Relaxed crystal structures

ErBO3 (C2/c), relaxed in r2SCAN+rVV10:
{"group": "C2/c", "cell": {"a": 11.18, "b": 6.466, "c": 9.468, "beta": 112.74}, "sites": [["Er", "4c", 0.25, 0.25, 0], ["Er", "8f", 0.0855, 0.2441, 0.4993], ["B", "4e", 0, 0.826, 0.25], ["B", "8f", 0.1208, 0.4614, 0.2465], ["O", "4e", 0, 0.3632, 0.25], ["O", "8f", 0.0487, 0.0644, 0.8929], ["O", "8f", 0.1094, 0.3075, 0.7481], ["O", "8f", 0.1258, 0.4075, 0.1008], ["O", "8f", 0.2238, 0.4061, 0.3889]]}
